Relaxed structures: Ti6Cd2Cu

A uniaxial stress strained Ti6Cd2Cu along [010]. Positive strain is tensile. Indices refer to the conventional cell of the ordered crystal (Fmmm). On the tetragonal axes of the simpler crystal in which Cu and Cd aren't told apart, [010] is of the type <110>. The atoms and the rest of the lattice relaxed, so that the only stress is the imposed one.

Ti6Cd2Cu (Fmmm), relaxed in HISS:
{"group": "Fmmm", "cell": {"a": 3.929, "b": 11.84, "c": 13.369}, "sites": [["Cd", "8h", 0, 0.1579, 0.5], ["Cu", "4a", 0, 0, 0], ["Ti", "8i", 0, 0, 0.322], ["Ti", "16m", 0, 0.1659, 0.1779]]}

Ti6Cd2Cu (Fmmm), +0.75% uniaxial strain along [010], relaxed in r2SCAN:
{"group": "Fmmm", "cell": {"a": 3.956, "b": 12.039, "c": 12.979}, "sites": [["Cd", "8h", 0, 0.1587, 0.5], ["Cu", "4a", 0, 0, 0], ["Ti", "8i", 0, 0, 0.3264], ["Ti", "16m", 0, 0.1654, 0.1744]]}

Ti6Cd2Cu (Fmmm), +0.75% uniaxial strain along [010], relaxed in PBEsol:
{"group": "Fmmm", "cell": {"a": 3.926, "b": 11.931, "c": 12.808}, "sites": [["Cd", "8h", 0, 0.1591, 0.5], ["Cu", "4a", 0, 0, 0], ["Ti", "8i", 0, 0, 0.3269], ["Ti", "16m", 0, 0.1654, 0.1738]]}

Ti6Cd2Cu (Fmmm), +0.75% uniaxial strain along [010], relaxed in HSE06:
{"group": "Fmmm", "cell": {"a": 3.92, "b": 11.974, "c": 13.355}, "sites": [["Cd", "8h", 0, 0.1579, 0.5], ["Cu", "4a", 0, 0, 0], ["Ti", "8i", 0, 0, 0.3225], ["Ti", "16m", 0, 0.1659, 0.1777]]}

Ti6Cd2Cu (Fmmm), +0.75% uniaxial strain along [010], relaxed in HISS:
{"group": "Fmmm", "cell": {"a": 3.909, "b": 11.936, "c": 13.351}, "sites": [["Cd", "8h", 0, 0.158, 0.5], ["Cu", "4a", 0, 0, 0], ["Ti", "8i", 0, 0, 0.3221], ["Ti", "16m", 0, 0.1659, 0.178]]}

Ti6Cd2Cu (Fmmm), +1.5% uniaxial strain along [010], relaxed in r2SCAN:
{"group": "Fmmm", "cell": {"a": 3.94, "b": 12.129, "c": 12.947}, "sites": [["Cd", "8h", 0, 0.1588, 0.5], ["Cu", "4a", 0, 0, 0], ["Ti", "8i", 0, 0, 0.3266], ["Ti", "16m", 0, 0.1654, 0.1744]]}

Ti6Cd2Cu (Fmmm), +1.5% uniaxial strain along [010], relaxed in PBEsol:
{"group": "Fmmm", "cell": {"a": 3.908, "b": 12.019, "c": 12.783}, "sites": [["Cd", "8h", 0, 0.1592, 0.5], ["Cu", "4a", 0, 0, 0], ["Ti", "8i", 0, 0, 0.3271], ["Ti", "16m", 0, 0.1654, 0.1739]]}

Ti6Cd2Cu (Fmmm), +1.5% uniaxial strain along [010], relaxed in HSE06:
{"group": "Fmmm", "cell": {"a": 3.902, "b": 12.063, "c": 13.331}, "sites": [["Cd", "8h", 0, 0.158, 0.5], ["Cu", "4a", 0, 0, 0], ["Ti", "8i", 0, 0, 0.3226], ["Ti", "16m", 0, 0.1658, 0.1776]]}

Ti6Cd2Cu (Fmmm), +1.5% uniaxial strain along [010], relaxed in HISS:
{"group": "Fmmm", "cell": {"a": 3.89, "b": 12.025, "c": 13.334}, "sites": [["Cd", "8h", 0, 0.1581, 0.5], ["Cu", "4a", 0, 0, 0], ["Ti", "8i", 0, 0, 0.3223], ["Ti", "16m", 0, 0.1658, 0.178]]}

Ti6Cd2Cu (Fmmm), +2.25% uniaxial strain along [010], relaxed in r2SCAN:
{"group": "Fmmm", "cell": {"a": 3.925, "b": 12.218, "c": 12.909}, "sites": [["Cd", "8h", 0, 0.1589, 0.5], ["Cu", "4a", 0, 0, 0], ["Ti", "8i", 0, 0, 0.3269], ["Ti", "16m", 0, 0.1654, 0.1744]]}

Ti6Cd2Cu (Fmmm), +2.25% uniaxial strain along [010], relaxed in PBEsol:
{"group": "Fmmm", "cell": {"a": 3.891, "b": 12.108, "c": 12.753}, "sites": [["Cd", "8h", 0, 0.1593, 0.5], ["Cu", "4a", 0, 0, 0], ["Ti", "8i", 0, 0, 0.3273], ["Ti", "16m", 0, 0.1654, 0.1739]]}

Ti6Cd2Cu (Fmmm), +2.25% uniaxial strain along [010], relaxed in r2SCAN+SOC:
{"group": "Fmmm", "cell": {"a": 3.924, "b": 12.212, "c": 12.914}, "sites": [["Cd", "8h", 0, 0.1589, 0.5], ["Cu", "4a", 0, 0, 0], ["Ti", "8i", 0, 0, 0.3268], ["Ti", "16m", 0, 0.1654, 0.1745]]}

Ti6Cd2Cu (Fmmm), +2.25% uniaxial strain along [010], relaxed in HSE06:
{"group": "Fmmm", "cell": {"a": 3.888, "b": 12.152, "c": 13.296}, "sites": [["Cd", "8h", 0, 0.1581, 0.5], ["Cu", "4a", 0, 0, 0], ["Ti", "8i", 0, 0, 0.3228], ["Ti", "16m", 0, 0.1658, 0.1776]]}

Ti6Cd2Cu (Fmmm), +2.25% uniaxial strain along [010], relaxed in HISS:
{"group": "Fmmm", "cell": {"a": 3.873, "b": 12.113, "c": 13.316}, "sites": [["Cd", "8h", 0, 0.1581, 0.5], ["Cu", "4a", 0, 0, 0], ["Ti", "8i", 0, 0, 0.3224], ["Ti", "16m", 0, 0.1658, 0.178]]}

Ti6Cd2Cu (Fmmm), +2.25% uniaxial strain along [010], other dimensions held, relaxed in r2SCAN:
{"group": "Fmmm", "cell": {"a": 3.976, "b": 12.218, "c": 12.999}, "sites": [["Cd", "8h", 0, 0.1586, 0.5], ["Cu", "4a", 0, 0, 0], ["Ti", "8i", 0, 0, 0.3262], ["Ti", "16m", 0, 0.1654, 0.1748]]}

Ti6Cd2Cu (Fmmm), +2.25% uniaxial strain along [010], other dimensions held, relaxed in PBEsol:
{"group": "Fmmm", "cell": {"a": 3.947, "b": 12.108, "c": 12.825}, "sites": [["Cd", "8h", 0, 0.1591, 0.5], ["Cu", "4a", 0, 0, 0], ["Ti", "8i", 0, 0, 0.3267], ["Ti", "16m", 0, 0.1654, 0.1742]]}

Ti6Cd2Cu (Fmmm), +2.25% uniaxial strain along [010], other dimensions held, relaxed in HSE06:
{"group": "Fmmm", "cell": {"a": 3.941, "b": 12.152, "c": 13.369}, "sites": [["Cd", "8h", 0, 0.1578, 0.5], ["Cu", "4a", 0, 0, 0], ["Ti", "8i", 0, 0, 0.3222], ["Ti", "16m", 0, 0.1658, 0.178]]}

Ti6Cd2Cu (Fmmm), +2.25% uniaxial strain along [010], other dimensions held, relaxed in HISS:
{"group": "Fmmm", "cell": {"a": 3.93, "b": 12.113, "c": 13.36}, "sites": [["Cd", "8h", 0, 0.1579, 0.5], ["Cu", "4a", 0, 0, 0], ["Ti", "8i", 0, 0, 0.3218], ["Ti", "16m", 0, 0.1658, 0.1783]]}
